Relaxed surfaces of Ca5Y4Ge10 (Cmmm)

Miller indices refer to the conventional cell with roughly a = 4.0 Å, b = 51.0 Å, c = 4.4 Å. A slab's termination, or an adsorbate's site, needn't be the most stable one. Unless it was free, the lattice is the bulk crystal's, which may come from another functional.

A (010) slab with Ca beyond the crystal's formula (Ca6Ge10Y4), relaxed in r2SCAN:
20
Lattice="3.9684 0 0 0 4.4063 0 0 0 40.7596" pbc="T T F"
Ca 0 0 8.09
Ge 1.984 2.203 8.73
Ge 0 2.203 10.465
Y 1.984 0 11.053
Y 0 2.203 13.42
Ge 1.984 0 13.994
Ge 0 0 15.72
Ca 1.984 2.203 16.414
Ca 0 0 18.874
Ge 1.984 2.203 19.575
Ge 0 2.203 21.185
Ca 1.984 0 21.886
Ca 0 2.203 24.345
Ge 1.984 0 25.039
Ge 0 0 26.765
Y 1.984 2.203 27.34
Y 0 0 29.707
Ge 1.984 2.203 30.294
Ge 0 2.203 32.03
Ca 1.984 0 32.67

A (010) slab with Ca2Ge2 beyond the crystal's formula (Ca7Ge12Y4), relaxed in r2SCAN:
23
Lattice="3.9684 0 0 0 4.4063 0 0 0 43.7626" pbc="T T F"
Ca 0 0 7.726
Ge 1.984 2.203 8.308
Ge 0 2.203 9.949
Ca 1.984 0 10.676
Ca 0 2.203 13.12
Ge 1.984 0 13.817
Ge 0 0 15.551
Y 1.984 2.203 16.096
Y 0 0 18.531
Ge 1.984 2.203 18.981
Ge 0 2.203 20.615
Ca 1.984 0 21.881
Ge 0 2.203 23.148
Ge 1.984 2.203 24.782
Y 0 0 25.232
Y 1.984 2.203 27.667
Ge 0 0 28.211
Ge 1.984 0 29.945
Ca 0 2.203 30.642
Ca 1.984 0 33.087
Ge 0 2.203 33.814
Ge 1.984 2.203 35.454
Ca 0 0 36.037

A (010) slab with Ca3Ge8Y4 beyond the crystal's formula (Ca8Ge18Y8), relaxed in r2SCAN:
34
Lattice="3.9684 0 0 0 4.4063 0 0 0 58.2966" pbc="T T F"
Ca 0 2.203 7.691
Ge 1.984 0 8.337
Ge 0 0 10.078
Y 1.984 2.203 10.644
Y 0 0 13.067
Ge 1.984 2.203 13.524
Ge 0 2.203 15.158
Ca 1.984 0 16.42
Ge 0 2.203 17.687
Ge 1.984 2.203 19.322
Y 0 0 19.774
Y 1.984 2.203 22.205
Ge 0 0 22.754
Ge 1.984 0 24.484
Ca 0 2.203 25.188
Ca 1.984 0 27.642
Ge 0 2.203 28.341
Ge 1.984 2.203 29.955
Ca 0 0 30.654
Ca 1.984 2.203 33.109
Ge 0 0 33.812
Ge 1.984 0 35.542
Y 0 2.203 36.091
Y 1.984 0 38.522
Ge 0 2.203 38.974
Ge 1.984 2.203 40.609
Ca 0 0 41.876
Ge 1.984 2.203 43.138
Ge 0 2.203 44.772
Y 1.984 0 45.229
Y 0 2.203 47.652
Ge 1.984 0 48.219
Ge 0 0 49.96
Ca 1.984 2.203 50.605

A (010) slab with Ca6Ge6 beyond the crystal's formula (Ca11Ge16Y4), relaxed in r2SCAN:
31
Lattice="3.9684 0 0 0 4.4063 0 0 0 54.6548" pbc="T T F"
Ca 0 2.203 7.715
Ge 1.984 0 8.306
Ge 0 0 9.956
Ca 1.984 2.203 10.653
Ca 0 0 13.114
Ge 1.984 2.203 13.784
Ge 0 2.203 15.409
Ca 1.984 0 16.115
Ca 0 2.203 18.559
Ge 1.984 0 19.268
Ge 0 0 20.998
Y 1.984 2.203 21.541
Y 0 0 23.98
Ge 1.984 2.203 24.426
Ge 0 2.203 26.061
Ca 1.984 0 27.327
Ge 0 2.203 28.594
Ge 1.984 2.203 30.228
Y 0 0 30.675
Y 1.984 2.203 33.114
Ge 0 0 33.657
Ge 1.984 0 35.386
Ca 0 2.203 36.096
Ca 1.984 0 38.54
Ge 0 2.203 39.246
Ge 1.984 2.203 40.871
Ca 0 0 41.54
Ca 1.984 2.203 44.001
Ge 0 0 44.699
Ge 1.984 0 46.349
Ca 0 2.203 46.94
